Relaxed surfaces of CaLuCuS3 (Pnma)

Miller indices refer to the conventional cell with roughly a = 10.0 Å, b = 3.9 Å, c = 12.7 Å. A slab's termination, or an adsorbate's site, needn't be the most stable one. Unless it was free, the lattice is the bulk crystal's, which may come from another functional.

A (101) slab (8 Ca, 8 Cu, 8 Lu and 24 S atoms), relaxed in r2SCAN:
48
Lattice="3.8023 0 0 0 16.0657 0 0 0 30.9945" pbc="T T F"
Cu 2.852 14.354 7.934
S 2.852 0.546 8.298
S 0.951 13.216 8.314
S 0.951 8.938 8.822
S 0.951 5.3 9.297
Ca 2.852 11.463 9.425
Lu 2.852 7.184 9.49
Ca 2.852 3.166 9.601
Lu 0.951 15.559 9.783
Cu 0.951 9.035 11.111
S 0.951 1.901 11.17
S 2.852 14.642 11.513
S 0.951 11.268 11.628
Cu 2.852 0.812 11.983
S 2.852 7.932 12.01
S 2.852 4.505 13.2
Lu 2.852 10.409 13.253
Lu 0.951 2.691 13.715
Ca 0.951 14.717 13.695
Ca 0.951 6.651 13.817
S 2.852 0.887 14.287
S 2.852 12.716 14.643
S 0.951 9.421 14.896
Cu 2.852 4.41 15.504
Cu 0.951 11.656 15.491
S 2.852 6.644 16.099
S 0.951 3.349 16.352
S 0.951 15.179 16.707
Ca 2.852 9.415 17.177
Ca 2.852 1.348 17.299
Lu 2.852 13.375 17.279
Lu 0.951 5.657 17.742
S 0.951 11.561 17.794
S 0.951 8.133 18.984
Cu 0.951 15.253 19.011
S 2.852 4.798 19.366
S 0.951 1.423 19.482
S 2.852 14.164 19.825
Cu 2.852 7.031 19.884
Lu 2.852 0.507 21.211
Ca 0.951 12.899 21.394
Lu 0.951 8.882 21.505
Ca 0.951 4.603 21.57
S 2.852 10.766 21.698
S 2.852 7.128 22.173
S 2.852 2.85 22.68
S 0.951 15.519 22.696
Cu 0.951 1.712 23.06

A (101) slab (8 Ca, 8 Cu, 8 Lu and 24 S atoms), relaxed in r2SCAN with the first 26 atoms held:
48
Lattice="3.8023 0 0 0 16.0657 0 0 0 31.5695" pbc="T T F"
Cu 2.852 14.162 11.826
Cu 0.951 5.437 11.908
S 2.852 0.33 12.399
S 0.951 13.084 12.651
S 0.951 8.965 13.151
Ca 2.852 3.166 13.584
Ca 2.852 11.167 13.61
Lu 2.852 7.141 13.737
Lu 0.951 15.424 14.049
S 0.951 5.356 14.203
S 0.951 1.81 15.243
Cu 0.951 9.032 15.456
S 2.852 14.576 15.688
S 0.951 11.289 15.882
Cu 2.852 0.767 16.113
S 2.852 7.99 16.327
S 2.852 4.444 17.367
Lu 2.852 10.442 17.521
Lu 0.951 2.658 17.833
Ca 0.951 6.633 17.986
Ca 0.951 14.699 17.96
S 2.852 0.835 18.419
S 2.852 12.782 18.918
S 0.951 9.469 19.171
Cu 2.852 4.363 19.662
Cu 0.951 11.703 19.744
Cu 0.951 2.817 7.904
S 0.951 5.065 8.12
S 2.852 1.73 8.441
S 2.852 14.122 9.511
Lu 2.852 4.184 9.586
Ca 0.951 0.589 10.086
Lu 0.951 12.445 10.128
S 2.852 10.537 10.2
Ca 0.951 8.44 10.427
S 2.852 6.568 11.104
S 0.951 3.212 11.424
S 2.852 6.587 20.146
S 0.951 3.232 20.466
Ca 2.852 1.36 21.142
Lu 2.852 13.42 21.442
S 0.951 15.328 21.369
Ca 2.852 9.21 21.483
Lu 0.951 5.615 21.983
S 0.951 11.743 22.059
S 0.951 8.07 23.128
S 2.852 4.734 23.45
Cu 2.852 6.982 23.666

A (001) slab (4 Ca, 4 Cu, 4 Lu and 12 S atoms), relaxed in r2SCAN:
24
Lattice="3.8023 0 0 0 10.0334 0 0 0 27.7455" pbc="T T F"
Ca 2.852 2.268 8.262
S 0.951 4.116 8.907
S 0.951 0.484 9.014
S 2.852 7.352 9.711
Cu 0.951 2.326 10.49
Lu 2.852 4.973 10.68
Lu 2.852 9.691 10.828
Cu 0.951 7.335 11.045
S 2.852 2.352 11.746
S 0.951 5.478 12.461
S 0.951 9.1 12.549
Ca 0.951 2.772 13.867
Ca 2.852 7.262 13.878
S 2.852 0.933 15.196
S 2.852 4.555 15.284
S 0.951 7.682 15.999
Cu 2.852 2.698 16.7
Lu 0.951 0.343 16.917
Lu 0.951 5.061 17.065
Cu 2.852 7.708 17.256
S 0.951 2.682 18.035
S 2.852 9.549 18.732
S 2.852 5.917 18.838
Ca 0.951 7.765 19.484

A (100) slab (8 Ca, 8 Cu, 8 Lu and 24 S atoms), relaxed in r2SCAN:
48
Lattice="3.8023 0 0 0 12.5474 0 0 0 36.27" pbc="T T F"
S 2.852 0.941 8.004
Lu 0.951 2.613 8.491
S 2.852 4.522 8.891
S 2.852 8.031 10.344
Cu 0.951 9.155 10.474
Ca 2.852 0.019 10.583
Ca 0.951 5.984 10.635
Cu 2.852 3.355 10.86
S 0.951 1.985 11.007
S 0.951 10.947 11.839
S 2.852 4.777 12.643
Lu 2.852 9.28 12.776
Lu 0.951 3.058 13.442
S 0.951 7.622 13.602
S 2.852 1.322 14.147
S 2.852 10.452 15.334
Ca 2.852 6.267 15.353
Cu 0.951 9.099 15.355
Cu 2.852 2.828 15.887
S 0.951 4.189 15.879
Ca 0.951 12.535 15.955
S 0.951 7.632 17.145
S 2.852 1.443 17.723
Lu 2.852 9.33 17.828
Lu 0.951 3.217 18.442
S 0.951 11.104 18.547
S 2.852 4.916 19.125
Ca 2.852 0.013 20.315
S 2.852 8.359 20.391
Cu 0.951 9.719 20.383
S 0.951 2.096 20.936
Cu 2.852 3.449 20.915
Ca 0.951 6.28 20.917
S 0.951 11.225 22.123
S 2.852 4.926 22.668
Lu 2.852 9.49 22.828
Lu 0.951 3.268 23.494
S 0.951 7.77 23.627
S 2.852 1.6 24.431
S 2.852 10.562 25.263
Cu 0.951 9.192 25.41
Ca 2.852 6.564 25.635
Ca 0.951 12.528 25.687
Cu 2.852 3.393 25.796
S 0.951 4.516 25.926
S 0.951 8.026 27.379
Lu 2.852 9.935 27.779
S 0.951 11.607 28.266

A (201) slab (12 Ca, 12 Cu, 12 Lu and 36 S atoms), relaxed in r2SCAN with the first 28 atoms held:
72
Lattice="3.8023 0 0 0 27.0262 0 0 0 29.0291" pbc="T T F"
Ca 2.852 12.454 11.921
S 0.951 20.868 12.093
S 2.852 17.809 12.278
Ca 0.951 26.223 12.45
S 2.852 24.111 12.812
Cu 0.951 9.876 13.069
Cu 0.951 22.839 13.289
S 2.852 1.172 13.528
Lu 0.951 3.086 13.496
S 2.852 4.93 13.567
S 2.852 8.626 13.6
Lu 0.951 16.4 13.575
S 0.951 11.912 14.131
Ca 2.852 20.18 14.235
Ca 0.951 6.846 14.795
S 2.852 15.114 14.898
S 0.951 18.401 15.429
Lu 2.852 10.626 15.454
S 0.951 22.096 15.462
Lu 2.852 23.94 15.533
S 0.951 25.855 15.502
Cu 2.852 4.187 15.74
Cu 2.852 17.151 15.96
S 0.951 2.916 16.218
Ca 2.852 0.803 16.579
S 0.951 9.217 16.751
S 2.852 6.159 16.936
Ca 0.951 14.573 17.108
S 2.852 2.74 7.788
S 2.852 8.992 8.003
Ca 0.951 10.987 8.17
S 2.852 12.97 8.411
Cu 0.951 7.965 8.547
Cu 0.951 21.466 8.636
S 2.852 16.56 8.841
S 2.852 20.285 8.84
Lu 0.951 1.352 8.911
Lu 0.951 14.803 8.936
S 0.951 23.558 9.422
Ca 2.852 4.624 9.739
Ca 0.951 18.806 10.135
S 2.852 26.882 10.111
S 0.951 6.735 10.418
Lu 2.852 22.37 10.65
Lu 2.852 8.561 10.798
S 0.951 3.065 10.876
S 0.951 10.515 10.874
Cu 2.852 15.902 11.047
Cu 2.852 1.751 11.338
S 0.951 14.542 11.511
S 2.852 12.484 17.518
Cu 0.951 25.276 17.691
Cu 0.951 11.124 17.982
S 2.852 16.511 18.155
Lu 0.951 18.465 18.231
S 2.852 23.961 18.153
Lu 0.951 4.656 18.379
S 2.852 20.292 18.611
S 0.951 0.144 18.918
Ca 2.852 8.221 18.894
Ca 0.951 22.403 19.29
S 2.852 3.468 19.607
Lu 2.852 12.224 20.093
Lu 2.852 25.674 20.118
S 0.951 6.741 20.189
S 0.951 10.466 20.188
Cu 2.852 5.56 20.393
Cu 2.852 19.061 20.483
S 0.951 14.056 20.619
Ca 2.852 16.039 20.859
S 0.951 18.035 21.026
S 0.951 24.287 21.241
